Relaxed surfaces of La2W2O9 (P-1)

Miller indices refer to the conventional cell with roughly a = 7.0 Å, b = 7.2 Å, c = 7.3 Å, alpha = 70.3°, beta = 83.6°, gamma = 85.3°. A slab's termination, or an adsorbate's site, needn't be the most stable one. Unless it was free, the lattice is the bulk crystal's, which may come from another functional.

A (100) slab with F added as an adsorbate (1 F, 8 La, 36 O and 8 W atoms, net moment 1 μB), relaxed in r2SCAN with the first 39 atoms held:
53
Lattice="-2.444 6.87 0 -7.3042 0 0 0 0 29.4975" pbc="T T F"
O -7.656 5.985 6.603
O -4.326 1.647 7.541
La -6.565 4.108 7.663
O -4.037 4.511 7.66
O -7.03 0.937 7.91
O -1.588 3.177 7.866
W -5.338 0.27 7.981
O -6.187 6.171 8.745
W -2.73 4.287 8.845
La -2.025 0.928 8.937
O -8.499 5.361 9.059
O -6.086 3.578 9.906
O -3.586 5.712 9.931
O -5.323 0.938 10.013
O -2.939 3.022 10.12
O -7.699 1.197 11.004
W -6.161 2.212 11.11
La -7.002 5.659 11.178
O -2.724 0.378 11.272
W -3.647 6.124 11.89
O -2.016 5.333 11.975
O -7.221 3.364 12.245
O -4.953 2.052 12.431
O -4.735 4.795 12.358
La -2.251 2.486 12.617
O -1.144 0.309 13.371
O -6.987 5.829 13.626
La -5.88 3.652 14.38
O -3.396 1.343 14.64
O -3.178 4.085 14.566
O -8.214 2.773 14.753
O -6.114 0.804 15.022
W -4.484 0.013 15.107
O -5.407 5.76 15.726
La -1.128 0.479 15.82
W -1.97 3.926 15.887
O -7.736 4.94 15.994
O -5.191 3.116 16.878
O -2.807 5.2 16.985
O -4.576 0.389 17.091
O -2.057 2.579 17.084
O -6.728 0.627 17.846
La -6.092 5.219 18.123
O -1.871 0 18.198
W -5.386 1.907 18.2
W -2.815 5.846 19.009
O -6.571 2.903 19.135
O -8.455 5.065 19.059
O -4.081 1.615 19.339
O -3.943 4.54 19.436
La -1.674 2.245 19.67
O -0.358 0.169 20.321
F -2.044 2.951 21.577

A (100) slab with F added as an adsorbate (1 F, 8 La, 36 O and 8 W atoms, net moment 1 μB), relaxed in r2SCAN with the first 39 atoms held:
53
Lattice="-2.444 6.87 0 -7.3042 0 0 0 0 29.4975" pbc="T T F"
O -7.656 5.985 6.603
O -4.326 1.647 7.541
La -6.565 4.108 7.663
O -4.037 4.511 7.66
O -7.03 0.937 7.91
O -1.588 3.177 7.866
W -5.338 0.27 7.981
O -6.187 6.171 8.745
W -2.73 4.287 8.845
La -2.025 0.928 8.937
O -8.499 5.361 9.059
O -6.086 3.578 9.906
O -3.586 5.712 9.931
O -5.323 0.938 10.013
O -2.939 3.022 10.12
O -7.699 1.197 11.004
W -6.161 2.212 11.11
La -7.002 5.659 11.178
O -2.724 0.378 11.272
W -3.647 6.124 11.89
O -2.016 5.333 11.975
O -7.221 3.364 12.245
O -4.953 2.052 12.431
O -4.735 4.795 12.358
La -2.251 2.486 12.617
O -1.144 0.309 13.371
O -6.987 5.829 13.626
La -5.88 3.652 14.38
O -3.396 1.343 14.64
O -3.178 4.085 14.566
O -8.214 2.773 14.753
O -6.114 0.804 15.022
W -4.484 0.013 15.107
O -5.407 5.76 15.726
La -1.128 0.479 15.82
W -1.97 3.926 15.887
O -7.736 4.94 15.994
O -5.191 3.116 16.878
O -2.807 5.2 16.985
O -4.551 0.434 17.142
O -2.073 2.579 17.106
O -6.693 0.518 17.772
O -1.783 0.052 18.107
W -5.516 1.944 18.164
La -6.12 5.292 18.325
O -6.867 2.818 18.984
W -2.753 5.814 18.974
O -8.43 5.074 19.158
O -4.298 1.936 19.42
O -3.894 4.552 19.438
La -1.937 1.816 19.52
F -5.726 6.621 20.158
O -0.372 0.177 20.28

A (100) slab with F added as an adsorbate (1 F, 8 La, 36 O and 8 W atoms, net moment 1 μB), relaxed in r2SCAN with the first 39 atoms held:
53
Lattice="-2.444 6.87 0 -7.3042 0 0 0 0 29.4975" pbc="T T F"
O -7.656 5.985 6.603
O -4.326 1.647 7.541
La -6.565 4.108 7.663
O -4.037 4.511 7.66
O -7.03 0.937 7.91
O -1.588 3.177 7.866
W -5.338 0.27 7.981
O -6.187 6.171 8.745
W -2.73 4.287 8.845
La -2.025 0.928 8.937
O -8.499 5.361 9.059
O -6.086 3.578 9.906
O -3.586 5.712 9.931
O -5.323 0.938 10.013
O -2.939 3.022 10.12
O -7.699 1.197 11.004
W -6.161 2.212 11.11
La -7.002 5.659 11.178
O -2.724 0.378 11.272
W -3.647 6.124 11.89
O -2.016 5.333 11.975
O -7.221 3.364 12.245
O -4.953 2.052 12.431
O -4.735 4.795 12.358
La -2.251 2.486 12.617
O -1.144 0.309 13.371
O -6.987 5.829 13.626
La -5.88 3.652 14.38
O -3.396 1.343 14.64
O -3.178 4.085 14.566
O -8.214 2.773 14.753
O -6.114 0.804 15.022
W -4.484 0.013 15.107
O -5.407 5.76 15.726
La -1.128 0.479 15.82
W -1.97 3.926 15.887
O -7.736 4.94 15.994
O -5.191 3.116 16.878
O -2.807 5.2 16.985
O -4.503 0.491 17.064
O -1.982 2.567 17.08
O -6.718 0.62 17.852
O -1.821 0.137 18.177
W -5.195 1.926 18.228
La -6.242 5.313 18.202
W -2.88 5.85 19.025
O -3.78 2.374 19.179
O -6.493 2.851 19.151
O -8.731 4.717 19.176
La -1.475 2.18 19.41
F -4.761 0.152 19.509
O -4.232 4.869 19.583
O -0.297 0.197 20.32

A (100) slab (8 La, 36 O and 8 W atoms), relaxed in HSE06+D4 with the first 39 atoms held:
52
Lattice="-2.444 6.87 0 -7.3042 0 0 0 0 29.4975" pbc="T T F"
O -7.656 5.985 6.603
O -4.326 1.647 7.541
La -6.565 4.108 7.663
O -4.037 4.511 7.66
O -7.03 0.937 7.91
O -1.588 3.177 7.866
W -5.338 0.27 7.981
O -6.187 6.171 8.745
W -2.73 4.287 8.845
La -2.025 0.928 8.937
O -8.499 5.361 9.059
O -6.086 3.578 9.906
O -3.586 5.712 9.931
O -5.323 0.938 10.013
O -2.939 3.022 10.12
O -7.699 1.197 11.004
W -6.161 2.212 11.11
La -7.002 5.659 11.178
O -2.724 0.378 11.272
W -3.647 6.124 11.89
O -2.016 5.333 11.975
O -7.221 3.364 12.245
O -4.953 2.052 12.431
O -4.735 4.795 12.358
La -2.251 2.486 12.617
O -1.144 0.309 13.371
O -6.987 5.829 13.626
La -5.88 3.652 14.38
O -3.396 1.343 14.64
O -3.178 4.085 14.566
O -8.214 2.773 14.753
O -6.114 0.804 15.022
W -4.484 0.013 15.107
O -5.407 5.76 15.726
La -1.128 0.479 15.82
W -1.97 3.926 15.887
O -7.736 4.94 15.994
O -5.191 3.116 16.878
O -2.807 5.2 16.985
O -4.554 0.422 17.053
O -2.04 2.566 17.078
O -6.951 0.786 17.902
La -6.11 5.214 18.028
W -5.419 1.854 18.131
O -4.388 6.823 18.23
W -2.779 5.871 18.989
O -6.561 2.958 19.093
O -8.384 5.26 19.058
O -4.117 1.635 19.305
La -1.573 1.996 19.304
O -3.756 4.494 19.454
O -0.479 0.167 20.35

A (100) slab with F added as an adsorbate (1 F, 8 La, 36 O and 8 W atoms, net moment 1 μB), relaxed in HSE06+D4 with the first 39 atoms held:
53
Lattice="-2.444 6.87 0 -7.3042 0 0 0 0 29.4975" pbc="T T F"
O -7.656 5.985 6.603
O -4.326 1.647 7.541
La -6.565 4.108 7.663
O -4.037 4.511 7.66
O -7.03 0.937 7.91
O -1.588 3.177 7.866
W -5.338 0.27 7.981
O -6.187 6.171 8.745
W -2.73 4.287 8.845
La -2.025 0.928 8.937
O -8.499 5.361 9.059
O -6.086 3.578 9.906
O -3.586 5.712 9.931
O -5.323 0.938 10.013
O -2.939 3.022 10.12
O -7.699 1.197 11.004
W -6.161 2.212 11.11
La -7.002 5.659 11.178
O -2.724 0.378 11.272
W -3.647 6.124 11.89
O -2.016 5.333 11.975
O -7.221 3.364 12.245
O -4.953 2.052 12.431
O -4.735 4.795 12.358
La -2.251 2.486 12.617
O -1.144 0.309 13.371
O -6.987 5.829 13.626
La -5.88 3.652 14.38
O -3.396 1.343 14.64
O -3.178 4.085 14.566
O -8.214 2.773 14.753
O -6.114 0.804 15.022
W -4.484 0.013 15.107
O -5.407 5.76 15.726
La -1.128 0.479 15.82
W -1.97 3.926 15.887
O -7.736 4.94 15.994
O -5.191 3.116 16.878
O -2.807 5.2 16.985
O -4.604 0.385 17.098
O -2.053 2.585 17.07
O -6.677 0.609 17.806
La -6.089 5.219 18.097
O -1.856 0.001 18.157
W -5.371 1.92 18.191
O -8.477 5.048 19.039
W -2.825 5.829 18.978
O -6.579 2.885 19.103
O -4.064 1.647 19.313
O -3.98 4.565 19.416
La -1.655 2.207 19.65
O -0.351 0.173 20.262
F -2.048 2.89 21.553

A (100) slab with H added as an adsorbate (1 H, 8 La, 36 O and 8 W atoms, net moment 1 μB), relaxed in RPBE with the first 39 atoms held:
53
Lattice="7.4252 0 0 -2.4432 7.195 0 0 0 29.6117" pbc="T T F"
O -0.314 6.159 6.537
O 2.397 1.75 7.175
La 0.923 4.427 7.654
O 3.449 4.561 7.738
W 1.873 0.208 7.852
O 0.067 0.418 7.867
O 5.92 3.206 7.863
O 1.173 6.61 8.612
W 4.841 4.331 8.863
La 5.457 0.827 9.043
O -1.069 5.444 9.119
O 1.922 1.01 9.879
O 1.276 3.721 9.9
O 3.872 5.893 9.988
O 4.574 3.112 10.175
O -0.415 1.279 11.037
W 1.169 2.278 11.06
La 0.364 5.838 11.229
O 4.682 0.227 11.324
W 3.811 6.267 11.911
O -1.887 5.738 12.051
O 0.117 3.481 12.249
O 2.362 2.065 12.392
O 2.829 4.871 12.433
La 5.302 2.307 12.742
O 6.243 0.179 13.424
O 0.535 5.89 13.688
La 1.476 3.762 14.37
O 3.949 1.198 14.679
O 4.416 4.004 14.719
O -0.764 2.588 14.862
O 1.24 0.331 15.06
W 0.524 6.997 15.201
O 2.096 5.842 15.788
La 6.414 0.231 15.883
W 5.609 3.791 16.051
O -0.232 4.79 16.075
O 2.205 2.956 16.937
O 4.856 5.059 17.232
O 2.909 0.21 17.133
O 5.533 2.324 17.232
O 0.382 0.589 17.999
La 1.262 5.248 18.098
W 1.915 1.718 18.224
O 3.165 6.55 18.756
W 4.96 5.715 19.11
O 0.783 2.849 19.214
O -0.622 5.813 19.333
O 3.27 1.555 19.394
La 5.862 1.708 19.429
O 4.745 4.121 19.866
O 4.738 7.056 20.696
H 0.621 0.017 21.113

A (100) slab with H added as an adsorbate (1 H, 8 La, 36 O and 8 W atoms, net moment 1 μB), relaxed in RPBE with the first 39 atoms held:
53
Lattice="7.4252 0 0 -2.4432 7.195 0 0 0 29.6117" pbc="T T F"
O -0.314 6.159 6.537
O 2.397 1.75 7.175
La 0.923 4.427 7.654
O 3.449 4.561 7.738
W 1.873 0.208 7.852
O 0.067 0.418 7.867
O 5.92 3.206 7.863
O 1.173 6.61 8.612
W 4.841 4.331 8.863
La 5.457 0.827 9.043
O -1.069 5.444 9.119
O 1.922 1.01 9.879
O 1.276 3.721 9.9
O 3.872 5.893 9.988
O 4.574 3.112 10.175
O -0.415 1.279 11.037
W 1.169 2.278 11.06
La 0.364 5.838 11.229
O 4.682 0.227 11.324
W 3.811 6.267 11.911
O -1.887 5.738 12.051
O 0.117 3.481 12.249
O 2.362 2.065 12.392
O 2.829 4.871 12.433
La 5.302 2.307 12.742
O 6.243 0.179 13.424
O 0.535 5.89 13.688
La 1.476 3.762 14.37
O 3.949 1.198 14.679
O 4.416 4.004 14.719
O -0.764 2.588 14.862
O 1.24 0.331 15.06
W 0.524 6.997 15.201
O 2.096 5.842 15.788
La 6.414 0.231 15.883
W 5.609 3.791 16.051
O -0.232 4.79 16.075
O 2.205 2.956 16.937
O 4.856 5.059 17.232
O 3.031 0.26 17.132
O 5.502 2.356 17.234
O 0.415 0.725 18.038
La 1.389 5.193 18.036
W 2.112 1.61 18.177
O 3.181 6.651 18.497
O -0.659 5.743 19.185
W 4.955 5.9 19.237
O 0.937 2.992 19.435
O 3.317 1.473 19.527
La 5.812 1.625 19.473
O 4.483 4.334 19.922
H 1.38 3.032 20.299
O 4.658 7.107 20.583

A (100) slab (8 La, 36 O and 8 W atoms), relaxed in RPBE with the first 39 atoms held:
52
Lattice="7.4252 0 0 -2.4432 7.195 0 0 0 29.6117" pbc="T T F"
O -0.314 6.159 6.537
O 2.397 1.75 7.175
La 0.923 4.427 7.654
O 3.449 4.561 7.738
W 1.873 0.208 7.852
O 0.067 0.418 7.867
O 5.92 3.206 7.863
O 1.173 6.61 8.612
W 4.841 4.331 8.863
La 5.457 0.827 9.043
O -1.069 5.444 9.119
O 1.922 1.01 9.879
O 1.276 3.721 9.9
O 3.872 5.893 9.988
O 4.574 3.112 10.175
O -0.415 1.279 11.037
W 1.169 2.278 11.06
La 0.364 5.838 11.229
O 4.682 0.227 11.324
W 3.811 6.267 11.911
O -1.887 5.738 12.051
O 0.117 3.481 12.249
O 2.362 2.065 12.392
O 2.829 4.871 12.433
La 5.302 2.307 12.742
O 6.243 0.179 13.424
O 0.535 5.89 13.688
La 1.476 3.762 14.37
O 3.949 1.198 14.679
O 4.416 4.004 14.719
O -0.764 2.588 14.862
O 1.24 0.331 15.06
W 0.524 6.997 15.201
O 2.096 5.842 15.788
La 6.414 0.231 15.883
W 5.609 3.791 16.051
O -0.232 4.79 16.075
O 2.205 2.956 16.937
O 4.856 5.059 17.232
O 2.903 0.175 17.125
O 5.502 2.348 17.21
O 0.422 0.622 17.994
La 1.323 5.241 18.07
W 1.94 1.736 18.248
O 3.162 6.653 18.499
O -0.714 5.651 19.245
O 0.856 2.856 19.25
W 4.905 5.859 19.258
O 3.335 1.51 19.368
La 5.867 1.645 19.456
O 4.378 4.317 19.932
O 4.649 7.1 20.577

A (120) slab (12 La, 54 O and 12 W atoms), relaxed in RPBE:
78
Lattice="7.4252 0 0 -0.6472 15.3644 0 0 0 26.0726" pbc="T T F"
O 4.089 1.945 7.618
O 5.602 10.55 8.094
O 4.931 14.619 8.485
O 1.462 10.753 8.791
O 2.67 4.073 8.946
O -0.331 12.784 8.94
W -0.376 11.005 9.112
W 3.615 2.421 9.202
O 7.151 6.104 9.308
O 2.455 7.811 9.302
O -0.135 8.815 9.316
O 2.164 14.324 9.293
La 3.575 10.221 9.408
O 1.843 1.743 9.57
La -0.072 15.02 9.826
O 5 3.501 9.917
W 3.88 14.327 9.851
W 0.779 7.446 10.024
La 0.466 3.879 10.083
La 3.954 5.709 10.129
O 3.965 12.456 10.197
O 4.277 0.914 10.408
O 6.417 10.884 10.795
O 1.766 5.778 10.883
O 4.81 7.839 11.189
O 5.354 14.411 11.234
O 7.202 1.666 11.353
O 0.69 7.988 11.801
O 6.574 5.157 11.945
O 3.581 10.147 11.933
O 1.521 3.412 12.249
O 0.67 15.114 12.188
La 5.125 12.344 12.417
O 3.054 14.009 12.395
O 3.837 5.409 12.591
O 0.249 12.465 12.636
W 1.157 1.66 12.693
W 4.475 8.694 12.731
La 5.171 0.885 12.8
La 1.512 5.954 13.272
W 1.56 13.509 13.342
W 5.526 5.178 13.379
O 5.787 9.738 13.437
O 2.845 1.429 13.481
O 2.982 8.194 13.678
La 0.91 9.858 13.656
O 5.161 3.426 13.824
O 5.366 7.089 13.885
O 0.109 1.682 14.128
O 2.454 12.056 14.14
O 5.345 14.215 14.272
O 6.905 5.173 14.72
O 0.682 7.792 14.839
O 1.225 14.363 14.883
O 4.916 1.06 15.19
O -0.381 11.319 15.277
O 2.406 5.924 15.665
La 2.728 1.129 15.943
O 2.07 9.747 15.875
La 6.216 2.959 15.99
W 5.256 14.756 16.049
O 1.682 3.338 16.155
La 6.107 7.182 16.246
W 2.155 7.876 16.221
O 4.839 5.095 16.503
La 2.46 11.981 16.664
O 6.956 0.734 16.764
O 3.871 7.878 16.78
O 6.17 13.388 16.757
O 3.581 14.391 16.77
W 3.067 4.417 16.871
W 6.411 11.198 16.961
O 4.013 2.765 17.127
O 6.366 9.419 17.132
O 4.573 11.45 17.282
O 1.104 7.583 17.588
O 0.433 11.652 17.979
O 2.593 4.893 18.455
